Relaxed structures from a DFT study of BHI2 adsorbed on Cu(111)

They can include metastable forms and reference structures, such as a clean host or a free molecule. Learned potentials proposed many of the starting structures, and made any amorphous part.

A slab (BCu64HI2), relaxed in rev-vdW-DF2 with the first 32 atoms held:
68
Lattice="10.2041 0 0 -5.102 8.837 0 0 0 25" pbc="T T F"
Cu 1.276 0.736 6
Cu 3.826 0.736 6
Cu 6.378 0.736 6
Cu 8.929 0.736 6
Cu 0 2.946 6
Cu 2.551 2.946 6
Cu 5.102 2.946 6
Cu 7.653 2.946 6
Cu -1.276 5.155 6
Cu 1.275 5.155 6
Cu 3.826 5.155 6
Cu 6.378 5.155 6
Cu -2.551 7.364 6
Cu 0 7.364 6
Cu 2.551 7.364 6
Cu 5.102 7.364 6
Cu 0 0 8.083
Cu 2.551 0 8.083
Cu 5.102 0 8.083
Cu 7.653 0 8.083
Cu -1.276 2.209 8.083
Cu 1.275 2.209 8.083
Cu 3.826 2.209 8.083
Cu 6.378 2.209 8.083
Cu -2.551 4.418 8.083
Cu 0 4.418 8.083
Cu 2.551 4.418 8.083
Cu 5.102 4.418 8.083
Cu -3.827 6.628 8.083
Cu -1.276 6.628 8.083
Cu 1.276 6.628 8.083
Cu 3.826 6.628 8.083
Cu -0.029 1.487 10.133
Cu -1.304 3.693 10.109
Cu 1.252 3.712 10.14
Cu 6.365 3.698 10.146
Cu 3.785 8.105 10.143
Cu 2.532 1.482 10.154
Cu 5.066 1.484 10.156
Cu 7.627 1.492 10.151
Cu 3.798 3.712 10.168
Cu -2.572 5.923 10.151
Cu -0.016 5.92 10.179
Cu 2.505 5.899 10.189
Cu 5.058 5.905 10.156
Cu -3.848 8.109 10.159
Cu -1.304 8.116 10.168
Cu 1.246 8.11 10.181
Cu 1.219 0.756 12.194
Cu 3.799 0.806 12.24
Cu 6.358 0.786 12.199
Cu 8.893 0.759 12.194
Cu -0.034 2.913 12.207
Cu 2.508 2.956 12.196
Cu 5.092 2.974 12.196
Cu 7.636 2.969 12.247
Cu -1.351 5.165 12.198
Cu 3.814 5.154 12.245
Cu 6.339 5.166 12.194
Cu 2.52 7.421 12.237
Cu 5.062 7.392 12.193
Cu -2.625 7.368 12.256
Cu -0.045 7.381 12.257
Cu 1.184 5.128 12.351
B -0.256 4.273 13.62
I 2.678 6.037 14.492
I -1.364 8.243 14.478
H -0.342 4.31 14.815

A slab (BCu64HI2), relaxed in rev-vdW-DF2 with the first 32 atoms held:
68
Lattice="10.2041 0 0 -5.102 8.837 0 0 0 25" pbc="T T F"
Cu 1.276 0.736 6
Cu 3.826 0.736 6
Cu 6.378 0.736 6
Cu 8.929 0.736 6
Cu 0 2.946 6
Cu 2.551 2.946 6
Cu 5.102 2.946 6
Cu 7.653 2.946 6
Cu -1.276 5.155 6
Cu 1.275 5.155 6
Cu 3.826 5.155 6
Cu 6.378 5.155 6
Cu -2.551 7.364 6
Cu 0 7.364 6
Cu 2.551 7.364 6
Cu 5.102 7.364 6
Cu 0 0 8.083
Cu 2.551 0 8.083
Cu 5.102 0 8.083
Cu 7.653 0 8.083
Cu -1.276 2.209 8.083
Cu 1.275 2.209 8.083
Cu 3.826 2.209 8.083
Cu 6.378 2.209 8.083
Cu -2.551 4.418 8.083
Cu 0 4.418 8.083
Cu 2.551 4.418 8.083
Cu 5.102 4.418 8.083
Cu -3.827 6.628 8.083
Cu -1.276 6.628 8.083
Cu 1.276 6.628 8.083
Cu 3.826 6.628 8.083
Cu -0.037 1.491 10.144
Cu 2.515 1.492 10.149
Cu 5.068 1.492 10.146
Cu 7.618 1.491 10.142
Cu 1.24 3.701 10.144
Cu 3.792 3.702 10.144
Cu 2.516 5.919 10.13
Cu -3.863 8.121 10.142
Cu -1.309 8.122 10.142
Cu 1.242 8.123 10.143
Cu 3.79 8.122 10.143
Cu -1.309 3.712 10.159
Cu 6.34 3.712 10.16
Cu -2.587 5.902 10.183
Cu -0.043 5.91 10.155
Cu 5.075 5.91 10.155
Cu 1.231 0.765 12.214
Cu 3.782 0.765 12.215
Cu 6.334 0.763 12.211
Cu 8.884 0.763 12.212
Cu -0.033 2.957 12.197
Cu 2.507 2.968 12.213
Cu 5.046 2.959 12.197
Cu 7.61 2.954 12.188
Cu 1.254 5.182 12.181
Cu 3.761 5.179 12.181
Cu -2.596 7.414 12.189
Cu -0.036 7.407 12.194
Cu 2.507 7.393 12.206
Cu 5.051 7.409 12.196
Cu -1.308 5.181 12.263
Cu 6.323 5.182 12.265
I -0.745 5.197 15.012
I 5.765 5.198 15.013
B -2.592 5.22 16.062
H -2.592 5.247 17.252

A slab (BCu64HI2), relaxed in rev-vdW-DF2 with the first 32 atoms held:
68
Lattice="10.2041 0 0 -5.102 8.837 0 0 0 25" pbc="T T F"
Cu 1.276 0.736 6
Cu 3.826 0.736 6
Cu 6.378 0.736 6
Cu 8.929 0.736 6
Cu 0 2.946 6
Cu 2.551 2.946 6
Cu 5.102 2.946 6
Cu 7.653 2.946 6
Cu -1.276 5.155 6
Cu 1.275 5.155 6
Cu 3.826 5.155 6
Cu 6.378 5.155 6
Cu -2.551 7.364 6
Cu 0 7.364 6
Cu 2.551 7.364 6
Cu 5.102 7.364 6
Cu 0 0 8.083
Cu 2.551 0 8.083
Cu 5.102 0 8.083
Cu 7.653 0 8.083
Cu -1.276 2.209 8.083
Cu 1.275 2.209 8.083
Cu 3.826 2.209 8.083
Cu 6.378 2.209 8.083
Cu -2.551 4.418 8.083
Cu 0 4.418 8.083
Cu 2.551 4.418 8.083
Cu 5.102 4.418 8.083
Cu -3.827 6.628 8.083
Cu -1.276 6.628 8.083
Cu 1.276 6.628 8.083
Cu 3.826 6.628 8.083
Cu 7.626 1.487 10.117
Cu -1.303 3.701 10.123
Cu 6.352 3.693 10.142
Cu -2.578 5.91 10.147
Cu -0.027 5.906 10.142
Cu -0.012 1.484 10.158
Cu 2.523 1.486 10.162
Cu 5.065 1.483 10.151
Cu 1.252 3.688 10.169
Cu 3.787 3.708 10.179
Cu 2.53 5.911 10.153
Cu 5.067 5.913 10.151
Cu -3.87 8.124 10.193
Cu -1.305 8.13 10.152
Cu 1.265 8.109 10.171
Cu 3.794 8.115 10.164
Cu 3.829 0.729 12.231
Cu 6.352 0.767 12.212
Cu 8.869 0.768 12.224
Cu -0.065 2.997 12.237
Cu 2.499 2.988 12.242
Cu 5.082 2.972 12.19
Cu 7.59 2.986 12.243
Cu -1.318 5.179 12.23
Cu 1.211 5.18 12.189
Cu 3.79 5.154 12.233
Cu 6.352 5.171 12.191
Cu -2.577 7.364 12.197
Cu -0.044 7.371 12.2
Cu 5.084 7.399 12.245
Cu 1.216 0.769 12.277
Cu 2.476 7.395 12.25
B 8.848 2.25 13.606
I 2.696 1.507 14.478
I 3.793 6.604 14.469
H 8.907 2.189 14.804
